Relaxed surfaces of InSi23 (Pm-3n)

Miller indices refer to the conventional cell with roughly a = 10.2 Å. A slab's termination, or an adsorbate's site, needn't be the most stable one. Unless it was free, the lattice is the bulk crystal's, which may come from another functional.

A (111) slab (4 In and 92 Si atoms), relaxed in RPBE with the first 72 atoms held:
96
Lattice="14.5829 0 0 7.2915 12.6292 0 0 0 26.8491" pbc="T T F"
In 14.583 8.419 5.946
Si 0 0 6.399
Si 2.255 0.426 6.717
Si 13.087 1.74 6.717
Si 6.532 10.463 6.717
Si 14.495 5.469 7.15
Si 17.182 9.819 7.15
Si 12.071 9.971 7.15
Si 9.103 0.892 7.866
Si 3.512 4.3 7.866
Si 9.259 7.438 7.866
Si 14.469 3.196 7.992
Si 19.163 10.933 7.992
Si 10.116 11.129 7.992
Si 11.46 0.685 8.081
Si 2.155 2.362 8.081
Si 16.558 5.926 8.095
Si 11.436 7.956 8.095
Si 8.259 9.582 8.081
Si 15.754 11.376 8.095
Si 13.228 6.613 8.797
Si 16.825 8.149 8.797
Si 13.696 10.496 8.797
Si 7.291 4.21 8.897
In 0 0 9.198
Si 14.583 8.419 9.499
Si 8.147 2.112 9.643
Si 5.047 4.518 9.643
Si 8.681 6 9.643
Si 2.676 1.545 10.29
Si 11.907 1.545 10.29
Si 13.727 3.086 10.332
Si 7.291 9.539 10.29
Si 19.63 10.345 10.332
Si 10.392 11.827 10.332
Si 12.76 5.262 10.686
Si 18.229 8.419 10.686
Si 12.76 11.577 10.686
Si 6.436 1.124 11.04
Si 10.392 5.012 11.04
Si 5.047 6.494 11.04
Si 4.615 2.665 11.082
Si 9.968 2.665 11.082
Si 7.291 7.3 11.082
Si 15.439 2.098 11.729
Si 8.681 10.839 11.729
Si 19.63 12.321 11.729
Si 14.583 8.419 11.873
In 7.291 4.21 12.175
Si 0 0 12.476
Si 13.727 6.321 12.62
Si 16.828 8.727 12.62
Si 13.194 10.209 12.62
Si 7.291 1.119 13.267
Si 9.536 1.926 13.309
Si 4.191 3.408 13.309
Si 4.615 5.755 13.267
Si 9.968 5.755 13.267
Si 8.147 7.296 13.309
Si 10.937 0 13.663
Si 1.823 3.157 13.663
Si 9.114 9.472 13.663
Si 15.439 5.334 14.017
Si 11.483 9.221 14.017
Si 16.828 10.703 14.017
Si 11.907 6.874 14.059
Si 17.259 6.874 14.059
Si 14.583 11.51 14.059
Si 5.902 2.42 14.706
Si 9.536 3.902 14.706
Si 6.436 6.308 14.706
Si 0 0 14.85
Si 7.292 4.213 15.089
In 14.723 8.499 15.251
Si 1.386 1.774 15.548
Si 8.068 10.504 15.539
Si 12.33 0.12 15.62
Si 11.275 4.176 16.265
Si 14.689 5.457 16.325
Si 12.438 6.251 16.32
Si 17.733 7.661 16.294
Si 6.034 9.565 16.33
Si 17.345 10.054 16.323
Si 13.679 11.436 16.292
Si 3.202 0.603 16.436
Si 11.905 9.812 16.358
Si 5.435 1 16.545
Si 12.377 2.25 16.632
Si 14.435 3.163 16.629
Si 5.516 7.367 16.626
Si 9.974 11.063 16.762
Si 19.226 11.131 17.289
Si 15.378 10.467 17.61
Si 16.135 6.64 17.777
Si 12.184 8.007 17.922
Si 14.532 8.34 17.977

A (111) slab with H added as an adsorbate (1 H, 4 In and 92 Si atoms), relaxed in RPBE with the first 72 atoms held:
97
Lattice="14.5829 0 0 7.2915 12.6292 0 0 0 26.8491" pbc="T T F"
In 14.583 8.419 5.946
Si 0 0 6.399
Si 2.255 0.426 6.717
Si 13.087 1.74 6.717
Si 6.532 10.463 6.717
Si 14.495 5.469 7.15
Si 17.182 9.819 7.15
Si 12.071 9.971 7.15
Si 9.103 0.892 7.866
Si 3.512 4.3 7.866
Si 9.259 7.438 7.866
Si 14.469 3.196 7.992
Si 19.163 10.933 7.992
Si 10.116 11.129 7.992
Si 11.46 0.685 8.081
Si 2.155 2.362 8.081
Si 16.558 5.926 8.095
Si 11.436 7.956 8.095
Si 8.259 9.582 8.081
Si 15.754 11.376 8.095
Si 13.228 6.613 8.797
Si 16.825 8.149 8.797
Si 13.696 10.496 8.797
Si 7.291 4.21 8.897
In 0 0 9.198
Si 14.583 8.419 9.499
Si 8.147 2.112 9.643
Si 5.047 4.518 9.643
Si 8.681 6 9.643
Si 2.676 1.545 10.29
Si 11.907 1.545 10.29
Si 13.727 3.086 10.332
Si 7.291 9.539 10.29
Si 19.63 10.345 10.332
Si 10.392 11.827 10.332
Si 12.76 5.262 10.686
Si 18.229 8.419 10.686
Si 12.76 11.577 10.686
Si 6.436 1.124 11.04
Si 10.392 5.012 11.04
Si 5.047 6.494 11.04
Si 4.615 2.665 11.082
Si 9.968 2.665 11.082
Si 7.291 7.3 11.082
Si 15.439 2.098 11.729
Si 8.681 10.839 11.729
Si 19.63 12.321 11.729
Si 14.583 8.419 11.873
In 7.291 4.21 12.175
Si 0 0 12.476
Si 13.727 6.321 12.62
Si 16.828 8.727 12.62
Si 13.194 10.209 12.62
Si 7.291 1.119 13.267
Si 9.536 1.926 13.309
Si 4.191 3.408 13.309
Si 4.615 5.755 13.267
Si 9.968 5.755 13.267
Si 8.147 7.296 13.309
Si 10.937 0 13.663
Si 1.823 3.157 13.663
Si 9.114 9.472 13.663
Si 15.439 5.334 14.017
Si 11.483 9.221 14.017
Si 16.828 10.703 14.017
Si 11.907 6.874 14.059
Si 17.259 6.874 14.059
Si 14.583 11.51 14.059
Si 5.902 2.42 14.706
Si 9.536 3.902 14.706
Si 6.436 6.308 14.706
Si 0 0 14.85
Si 7.292 4.211 15.106
In 14.695 8.486 15.248
Si 1.386 1.774 15.546
Si 12.328 0.123 15.619
Si 8.111 10.513 15.562
Si 11.298 4.165 16.243
Si 14.693 5.453 16.325
Si 12.441 6.248 16.316
Si 17.72 7.664 16.294
Si 6.064 9.582 16.315
Si 17.328 10.054 16.324
Si 13.638 11.414 16.274
Si 5.299 0.908 16.399
Si 11.828 9.83 16.36
Si 3.115 0.566 16.547
Si 14.411 3.158 16.607
Si 5.507 7.396 16.6
Si 12.358 2.232 16.687
Si 9.875 10.976 17.079
Si 19.225 11.119 17.268
Si 15.356 10.475 17.602
Si 16.132 6.64 17.782
Si 12.188 8.01 17.898
Si 14.525 8.341 17.979
H 9.513 10.728 18.517

A (111) slab with H added as an adsorbate (1 H, 4 In and 92 Si atoms), relaxed in RPBE with the first 72 atoms held:
97
Lattice="14.5829 0 0 7.2915 12.6292 0 0 0 26.8491" pbc="T T F"
In 14.583 8.419 5.946
Si 0 0 6.399
Si 2.255 0.426 6.717
Si 13.087 1.74 6.717
Si 6.532 10.463 6.717
Si 14.495 5.469 7.15
Si 17.182 9.819 7.15
Si 12.071 9.971 7.15
Si 9.103 0.892 7.866
Si 3.512 4.3 7.866
Si 9.259 7.438 7.866
Si 14.469 3.196 7.992
Si 19.163 10.933 7.992
Si 10.116 11.129 7.992
Si 11.46 0.685 8.081
Si 2.155 2.362 8.081
Si 16.558 5.926 8.095
Si 11.436 7.956 8.095
Si 8.259 9.582 8.081
Si 15.754 11.376 8.095
Si 13.228 6.613 8.797
Si 16.825 8.149 8.797
Si 13.696 10.496 8.797
Si 7.291 4.21 8.897
In 0 0 9.198
Si 14.583 8.419 9.499
Si 8.147 2.112 9.643
Si 5.047 4.518 9.643
Si 8.681 6 9.643
Si 2.676 1.545 10.29
Si 11.907 1.545 10.29
Si 13.727 3.086 10.332
Si 7.291 9.539 10.29
Si 19.63 10.345 10.332
Si 10.392 11.827 10.332
Si 12.76 5.262 10.686
Si 18.229 8.419 10.686
Si 12.76 11.577 10.686
Si 6.436 1.124 11.04
Si 10.392 5.012 11.04
Si 5.047 6.494 11.04
Si 4.615 2.665 11.082
Si 9.968 2.665 11.082
Si 7.291 7.3 11.082
Si 15.439 2.098 11.729
Si 8.681 10.839 11.729
Si 19.63 12.321 11.729
Si 14.583 8.419 11.873
In 7.291 4.21 12.175
Si 0 0 12.476
Si 13.727 6.321 12.62
Si 16.828 8.727 12.62
Si 13.194 10.209 12.62
Si 7.291 1.119 13.267
Si 9.536 1.926 13.309
Si 4.191 3.408 13.309
Si 4.615 5.755 13.267
Si 9.968 5.755 13.267
Si 8.147 7.296 13.309
Si 10.937 0 13.663
Si 1.823 3.157 13.663
Si 9.114 9.472 13.663
Si 15.439 5.334 14.017
Si 11.483 9.221 14.017
Si 16.828 10.703 14.017
Si 11.907 6.874 14.059
Si 17.259 6.874 14.059
Si 14.583 11.51 14.059
Si 5.902 2.42 14.706
Si 9.536 3.902 14.706
Si 6.436 6.308 14.706
Si 0 0 14.85
Si 7.29 4.212 15.056
In 14.474 8.581 15.222
Si 1.477 1.711 15.524
Si 12.337 0.131 15.608
Si 8.181 10.551 15.581
Si 3.295 0.412 16.324
Si 11.2 4.184 16.35
Si 14.695 5.377 16.312
Si 12.466 6.206 16.3
Si 17.821 7.675 16.258
Si 6.131 9.594 16.311
Si 11.787 9.949 16.339
Si 17.389 10.046 16.295
Si 13.626 11.558 16.274
Si 12.449 2.313 16.456
Si 5.587 7.395 16.642
Si 5.446 1.132 16.681
Si 14.559 3.082 16.661
Si 9.863 11.045 17.184
Si 19.266 11.118 17.262
Si 15.38 10.506 17.485
Si 16.147 6.7 17.666
Si 12.287 8.069 17.756
Si 14.57 8.443 18.038
H 16.601 5.961 18.892

A (111) slab with N added as an adsorbate (4 In, 1 N and 92 Si atoms), relaxed in RPBE with the first 71 atoms held:
97
Lattice="14.5829 0 0 7.2915 12.6292 0 0 0 26.8491" pbc="T T F"
Si 14.583 8.419 6.435
Si 16.082 6.626 6.546
Si 12.281 8.018 6.546
Si 15.386 10.614 6.546
Si 14.591 3.11 7.399
Si 9.981 11.067 7.399
Si 19.177 11.081 7.399
Si 5.387 0.917 7.918
Si 11.095 4.207 7.918
Si 5.392 7.505 7.918
Si 3.162 0.574 7.954
Si 12.505 2.451 7.954
Si 14.69 5.37 8.008
Si 12.428 6.179 8.039
Si 17.601 7.673 8.039
Si 6.208 9.604 7.954
Si 11.889 9.852 8.008
Si 17.17 10.037 8.008
Si 13.72 11.406 8.039
Si 12.345 0.273 8.782
Si 1.355 1.802 8.782
Si 8.175 10.554 8.782
Si 7.291 4.21 8.897
In 14.583 8.419 9.198
Si 0 0 9.499
Si 5.902 2.42 9.643
Si 9.536 3.902 9.643
Si 6.436 6.308 9.643
Si 15.439 5.334 10.332
Si 11.907 6.874 10.29
Si 17.259 6.874 10.29
Si 11.483 9.221 10.332
Si 16.828 10.703 10.332
Si 14.583 11.51 10.29
Si 10.937 0 10.686
Si 1.823 3.157 10.686
Si 9.114 9.472 10.686
Si 9.536 1.926 11.04
Si 4.191 3.408 11.04
Si 8.147 7.296 11.04
Si 7.291 1.119 11.082
Si 4.615 5.755 11.082
Si 9.968 5.755 11.082
Si 13.727 6.321 11.729
Si 16.828 8.727 11.729
Si 13.194 10.209 11.729
Si 0 0 11.873
In 7.291 4.21 12.175
Si 14.583 8.419 12.476
Si 15.439 2.098 12.62
Si 8.681 10.839 12.62
Si 19.63 12.321 12.62
Si 6.436 1.124 13.309
Si 4.615 2.665 13.267
Si 9.968 2.665 13.267
Si 10.392 5.012 13.309
Si 5.047 6.494 13.309
Si 7.291 7.3 13.267
Si 12.76 5.262 13.663
Si 18.229 8.419 13.663
Si 12.76 11.577 13.663
Si 13.727 3.086 14.017
Si 19.63 10.345 14.017
Si 10.392 11.827 14.017
Si 2.676 1.545 14.059
Si 11.907 1.545 14.059
Si 7.291 9.539 14.059
Si 8.147 2.112 14.706
Si 5.047 4.518 14.706
Si 8.681 6 14.706
Si 14.583 8.419 14.85
Si 7.293 4.209 15.06
In 7.297 12.591 15.303
Si 13.097 6.694 15.506
Si 16.852 8.248 15.576
Si 13.673 10.489 15.586
Si 11.447 0.729 16.28
Si 2.18 2.304 16.293
Si 14.488 3.048 16.317
Si 11.306 8.009 16.311
Si 8.272 9.511 16.264
Si 19.117 10.968 16.326
Si 10.116 11.084 16.341
Si 15.725 11.425 16.303
Si 9.076 0.947 16.546
Si 3.494 4.288 16.469
Si 16.836 6.173 16.667
Si 9.158 7.309 16.652
Si 14.499 5.371 16.848
Si 12.04 9.988 17.242
Si 17.184 9.886 17.254
Si 6.547 10.563 17.518
Si 2.244 0.371 17.657
Si 13.014 1.818 17.741
N 15.555 6.26 17.877
Si 14.555 0.074 18.053
In 15.407 8.201 19.231

A (111) slab with N added as an adsorbate (4 In, 1 N and 92 Si atoms), relaxed in RPBE with the first 71 atoms held:
97
Lattice="14.5829 0 0 7.2915 12.6292 0 0 0 26.8491" pbc="T T F"
Si 14.583 8.419 6.435
Si 16.082 6.626 6.546
Si 12.281 8.018 6.546
Si 15.386 10.614 6.546
Si 14.591 3.11 7.399
Si 9.981 11.067 7.399
Si 19.177 11.081 7.399
Si 5.387 0.917 7.918
Si 11.095 4.207 7.918
Si 5.392 7.505 7.918
Si 3.162 0.574 7.954
Si 12.505 2.451 7.954
Si 14.69 5.37 8.008
Si 12.428 6.179 8.039
Si 17.601 7.673 8.039
Si 6.208 9.604 7.954
Si 11.889 9.852 8.008
Si 17.17 10.037 8.008
Si 13.72 11.406 8.039
Si 12.345 0.273 8.782
Si 1.355 1.802 8.782
Si 8.175 10.554 8.782
Si 7.291 4.21 8.897
In 14.583 8.419 9.198
Si 0 0 9.499
Si 5.902 2.42 9.643
Si 9.536 3.902 9.643
Si 6.436 6.308 9.643
Si 15.439 5.334 10.332
Si 11.907 6.874 10.29
Si 17.259 6.874 10.29
Si 11.483 9.221 10.332
Si 16.828 10.703 10.332
Si 14.583 11.51 10.29
Si 10.937 0 10.686
Si 1.823 3.157 10.686
Si 9.114 9.472 10.686
Si 9.536 1.926 11.04
Si 4.191 3.408 11.04
Si 8.147 7.296 11.04
Si 7.291 1.119 11.082
Si 4.615 5.755 11.082
Si 9.968 5.755 11.082
Si 13.727 6.321 11.729
Si 16.828 8.727 11.729
Si 13.194 10.209 11.729
Si 0 0 11.873
In 7.291 4.21 12.175
Si 14.583 8.419 12.476
Si 15.439 2.098 12.62
Si 8.681 10.839 12.62
Si 19.63 12.321 12.62
Si 6.436 1.124 13.309
Si 4.615 2.665 13.267
Si 9.968 2.665 13.267
Si 10.392 5.012 13.309
Si 5.047 6.494 13.309
Si 7.291 7.3 13.267
Si 12.76 5.262 13.663
Si 18.229 8.419 13.663
Si 12.76 11.577 13.663
Si 13.727 3.086 14.017
Si 19.63 10.345 14.017
Si 10.392 11.827 14.017
Si 2.676 1.545 14.059
Si 11.907 1.545 14.059
Si 7.291 9.539 14.059
Si 8.147 2.112 14.706
Si 5.047 4.518 14.706
Si 8.681 6 14.706
Si 14.583 8.419 14.85
Si 7.29 4.21 15.045
In 7.421 12.475 15.443
Si 13.244 6.6 15.565
Si 16.825 8.146 15.566
Si 13.699 10.497 15.553
Si 11.296 0.719 16.217
Si 11.424 7.929 16.242
Si 15.744 11.446 16.248
Si 2.177 2.345 16.29
Si 14.527 3.272 16.282
Si 16.58 5.907 16.289
Si 8.257 9.541 16.266
Si 10.131 11.108 16.341
Si 19.199 10.986 16.37
Si 3.561 4.293 16.548
Si 9.249 7.388 16.534
Si 8.964 1.006 16.651
Si 17.185 9.884 17.15
Si 12.062 9.946 17.192
Si 14.5 5.483 17.259
Si 13.058 1.765 17.434
Si 2.3 0.379 17.656
Si 6.553 10.397 17.671
Si 7.427 12.464 18.348
In 14.575 8.534 18.489
N 13.592 0.998 18.81

A (111) slab with N added as an adsorbate (4 In, 1 N and 92 Si atoms), relaxed in RPBE with the first 72 atoms held:
97
Lattice="14.5829 0 0 7.2915 12.6292 0 0 0 26.8491" pbc="T T F"
In 14.583 8.419 5.946
Si 0 0 6.399
Si 2.255 0.426 6.717
Si 13.087 1.74 6.717
Si 6.532 10.463 6.717
Si 14.495 5.469 7.15
Si 17.182 9.819 7.15
Si 12.071 9.971 7.15
Si 9.103 0.892 7.866
Si 3.512 4.3 7.866
Si 9.259 7.438 7.866
Si 14.469 3.196 7.992
Si 19.163 10.933 7.992
Si 10.116 11.129 7.992
Si 11.46 0.685 8.081
Si 2.155 2.362 8.081
Si 16.558 5.926 8.095
Si 11.436 7.956 8.095
Si 8.259 9.582 8.081
Si 15.754 11.376 8.095
Si 13.228 6.613 8.797
Si 16.825 8.149 8.797
Si 13.696 10.496 8.797
Si 7.291 4.21 8.897
In 0 0 9.198
Si 14.583 8.419 9.499
Si 8.147 2.112 9.643
Si 5.047 4.518 9.643
Si 8.681 6 9.643
Si 2.676 1.545 10.29
Si 11.907 1.545 10.29
Si 13.727 3.086 10.332
Si 7.291 9.539 10.29
Si 19.63 10.345 10.332
Si 10.392 11.827 10.332
Si 12.76 5.262 10.686
Si 18.229 8.419 10.686
Si 12.76 11.577 10.686
Si 6.436 1.124 11.04
Si 10.392 5.012 11.04
Si 5.047 6.494 11.04
Si 4.615 2.665 11.082
Si 9.968 2.665 11.082
Si 7.291 7.3 11.082
Si 15.439 2.098 11.729
Si 8.681 10.839 11.729
Si 19.63 12.321 11.729
Si 14.583 8.419 11.873
In 7.291 4.21 12.175
Si 0 0 12.476
Si 13.727 6.321 12.62
Si 16.828 8.727 12.62
Si 13.194 10.209 12.62
Si 7.291 1.119 13.267
Si 9.536 1.926 13.309
Si 4.191 3.408 13.309
Si 4.615 5.755 13.267
Si 9.968 5.755 13.267
Si 8.147 7.296 13.309
Si 10.937 0 13.663
Si 1.823 3.157 13.663
Si 9.114 9.472 13.663
Si 15.439 5.334 14.017
Si 11.483 9.221 14.017
Si 16.828 10.703 14.017
Si 11.907 6.874 14.059
Si 17.259 6.874 14.059
Si 14.583 11.51 14.059
Si 5.902 2.42 14.706
Si 9.536 3.902 14.706
Si 6.436 6.308 14.706
Si 0 0 14.85
Si 7.295 4.212 15.073
In 14.738 8.43 15.23
Si 8.047 10.493 15.53
Si 12.369 0.149 15.607
Si 1.259 1.878 15.605
Si 5.306 0.803 16.307
Si 14.584 5.134 16.302
Si 12.429 6.258 16.324
Si 17.773 7.657 16.278
Si 11.952 9.766 16.346
Si 17.308 10.045 16.341
Si 13.742 11.352 16.302
Si 6.041 9.513 16.352
Si 3.072 0.673 16.459
Si 11.008 4.354 16.497
Si 10.039 11.075 16.591
Si 5.549 7.298 16.7
Si 12.714 2.18 16.82
Si 19.235 11.111 17.225
N 11.328 2.973 17.332
Si 14.804 3.007 17.399
Si 15.939 6.714 17.472
Si 15.429 10.548 17.75
Si 12.153 8.001 17.954
Si 14.481 8.431 17.985

A (111) slab (4 In and 92 Si atoms), relaxed in r2SCAN with the first 39 atoms held:
96
Lattice="14.439 0 0 7.2195 12.5045 0 0 0 26.7274" pbc="T T F"
Si 2.651 1.53 11.498
Si 11.788 1.53 11.498
Si 13.592 3.059 11.542
Si 7.219 9.444 11.498
Si 19.433 10.242 11.542
Si 10.292 11.708 11.542
Si 12.634 5.21 11.89
Si 18.049 8.336 11.89
Si 12.634 11.462 11.89
Si 6.373 1.109 12.238
Si 10.292 4.964 12.238
Si 4.994 6.431 12.238
Si 4.569 2.638 12.282
Si 9.87 2.638 12.282
Si 7.219 7.229 12.282
Si 15.286 2.081 12.925
Si 8.599 10.731 12.925
Si 19.433 12.197 12.925
Si 14.439 8.336 13.065
In 7.219 4.168 13.364
Si 0 0 13.663
Si 13.592 6.255 13.803
Si 16.665 8.644 13.803
Si 13.06 10.11 13.803
Si 7.219 1.108 14.446
Si 4.569 5.699 14.446
Si 9.87 5.699 14.446
Si 9.445 1.906 14.49
Si 4.147 3.372 14.49
Si 8.066 7.227 14.49
Si 10.829 0 14.837
Si 1.805 3.126 14.837
Si 9.024 9.378 14.837
Si 15.286 5.278 15.185
Si 11.788 6.806 15.229
Si 17.09 6.806 15.229
Si 11.367 9.133 15.185
Si 16.665 10.599 15.185
Si 14.439 11.397 15.229
In 14.439 8.336 7.405
Si 0 0 7.465
Si 2.198 0.413 7.975
Si 12.982 1.697 7.975
Si 6.478 10.394 7.975
Si 14.371 5.442 8.443
Si 16.98 9.724 8.443
Si 11.967 9.843 8.443
Si 9.004 0.912 9.045
Si 3.508 4.251 9.045
Si 9.147 7.341 9.045
Si 14.332 3.164 9.211
Si 18.972 10.83 9.211
Si 10.013 11.015 9.211
Si 11.336 0.684 9.301
Si 2.144 2.345 9.301
Si 16.437 5.857 9.326
Si 11.293 7.845 9.326
Si 8.178 9.476 9.301
Si 15.587 11.306 9.326
Si 13.081 6.563 10.044
Si 16.653 8.047 10.044
Si 13.582 10.399 10.044
In 0 0 10.163
Si 7.219 4.168 10.713
Si 14.439 8.336 10.752
Si 8.083 2.02 10.867
Si 4.927 4.494 10.867
Si 8.648 5.991 10.867
Si 5.787 2.34 15.858
Si 9.519 3.841 15.858
Si 6.353 6.323 15.858
Si 0 0 16.001
Si 7.219 4.168 16.007
In 14.439 8.336 16.517
Si 12.225 0.286 16.718
Si 1.355 1.774 16.718
Si 8.079 10.444 16.718
Si 12.275 6.067 17.45
Si 17.487 7.597 17.45
Si 13.555 11.345 17.45
Si 3.157 0.57 17.526
Si 12.366 2.449 17.526
Si 14.519 5.268 17.475
Si 6.135 9.485 17.526
Si 11.742 9.802 17.475
Si 17.056 9.94 17.475
Si 5.352 0.98 17.682
Si 10.914 4.144 17.682
Si 5.393 7.38 17.682
Si 14.445 3.042 18.096
Si 9.851 10.978 18.096
Si 19.021 10.988 18.096
Si 15.896 6.589 18.843
Si 12.197 7.949 18.843
Si 15.224 10.472 18.843
Si 14.439 8.336 19.195

A (211) slab (6 In and 138 Si atoms), relaxed in r2SCAN with the first 48 atoms held:
144
Lattice="14.439 0 0 0 17.6841 0 0 0 26.3558" pbc="T T F"
Si 12.213 8.403 11.338
Si 2.226 17.245 11.338
Si 0 0.299 11.646
Si 3.61 1.474 11.646
Si 0 2.648 11.646
In 0 5.895 11.646
Si 0 9.141 11.646
Si 10.829 10.316 11.646
Si 0 11.49 11.646
In 0 14.737 11.646
Si 2.226 3.386 11.953
Si 12.213 12.228 11.953
Si 11.367 4.769 12.442
Si 3.072 13.611 12.442
Si 9.024 4.421 12.688
Si 5.415 13.263 12.688
Si 7.219 1.082 12.753
Si 6.373 7.716 12.755
Si 7.219 9.924 12.753
Si 8.066 16.558 12.755
Si 2.651 6.977 13.176
Si 11.788 6.977 13.176
Si 2.651 15.819 13.176
Si 11.788 15.819 13.176
Si 13.06 3.386 13.419
Si 1.379 12.228 13.419
Si 4.994 1.126 13.551
Si 9.445 9.968 13.551
Si 8.066 6.334 13.733
Si 0.847 8.403 13.727
Si 6.373 15.176 13.733
Si 13.592 17.245 13.727
Si 2.226 4.769 13.908
Si 12.213 13.611 13.908
Si 8.599 2.509 14.04
Si 5.84 11.351 14.04
Si 4.569 7.76 14.284
Si 9.87 7.76 14.284
Si 4.569 16.602 14.284
Si 9.87 16.602 14.284
Si 0 4.813 14.706
Si 13.592 7.021 14.705
Si 0 13.655 14.706
Si 0.847 15.863 14.705
Si 12.634 1.474 14.772
Si 1.805 10.316 14.772
Si 10.292 1.126 15.018
Si 4.147 9.968 15.018
Si 9.371 5.336 6.843
Si 5.068 14.178 6.843
In 6.962 2.996 6.952
In 7.477 11.838 6.952
Si 6.983 8.761 7.142
Si 7.456 17.603 7.142
Si 10.357 7.214 7.882
Si 4.082 16.056 7.882
Si 7.797 6.682 8.013
Si 6.642 15.524 8.013
Si 5.422 0.121 8.307
Si 9.017 8.963 8.307
Si 12.5 1.443 8.659
Si 4.741 4.025 8.715
Si 1.939 10.285 8.659
Si 9.698 12.867 8.715
Si 0.789 4.744 8.813
Si 13.65 13.586 8.813
Si 10.344 1.856 8.937
Si 9.794 4.116 8.895
Si 14.405 6.823 8.888
Si 4.095 10.698 8.937
Si 4.645 12.958 8.895
Si 0.034 15.665 8.888
Si 8.547 0.421 9.233
Si 5.892 9.263 9.233
Si 12.125 7.02 9.421
Si 2.314 15.862 9.421
Si 13.512 3.347 9.577
Si 6.444 5.504 9.611
Si 0.927 12.189 9.577
Si 7.995 14.346 9.611
Si 5.066 1.92 9.817
Si 9.373 10.762 9.817
Si 1.416 8.378 9.884
Si 13.023 17.22 9.884
Si 2.831 4.732 9.995
Si 11.608 13.574 9.995
Si 11.703 4.794 10.083
Si 2.736 13.636 10.083
Si 8.104 4.104 10.545
Si 6.335 12.946 10.545
Si 7.279 1.901 10.573
Si 5.428 7.375 10.614
Si 7.16 10.744 10.573
Si 9.011 16.217 10.614
Si 3.106 6.964 10.821
Si 11.333 15.806 10.821
Si 5.04 2.5 15.508
Si 9.399 11.342 15.508
Si 7.265 3.249 15.831
Si 3.606 4.384 15.821
Si 7.254 5.583 15.818
Si 7.174 12.091 15.831
Si 10.833 13.226 15.821
Si 7.185 14.425 15.818
In 7.306 0.101 15.927
In 7.133 8.943 15.927
Si 5.02 6.298 16.079
Si 9.419 15.14 16.079
Si 10.276 7.723 16.636
Si 4.163 16.565 16.636
Si 12.634 7.442 16.83
Si 1.805 16.284 16.83
Si 13.739 1.829 16.854
Si 0.158 4.019 16.934
Si 0.7 10.671 16.854
Si 14.281 12.861 16.934
Si 9.89 0.999 17.395
Si 4.6 1.082 17.389
Si 4.549 9.841 17.395
Si 9.839 9.924 17.389
Si 8.64 6.264 17.623
Si 5.799 15.106 17.623
Si 2.527 2.044 17.787
Si 2.321 4.321 17.836
Si 12.864 5.321 17.782
Si 11.912 10.886 17.787
Si 12.118 13.163 17.836
Si 1.575 14.163 17.782
Si 0.906 0.491 17.865
Si 8.163 2.581 17.943
Si 13.533 9.333 17.865
Si 6.276 11.423 17.943
Si 11.774 2.171 18.007
Si 2.665 11.013 18.007
Si 4.902 7.601 18.054
Si 9.537 16.443 18.054
Si 7.152 7.892 18.457
Si 7.287 16.734 18.457
Si 11.088 4.218 18.585
Si 3.351 13.06 18.585
Si 6.48 1.152 18.78
Si 7.959 9.994 18.78
Si 8.892 4.505 19.216
Si 5.547 13.348 19.216
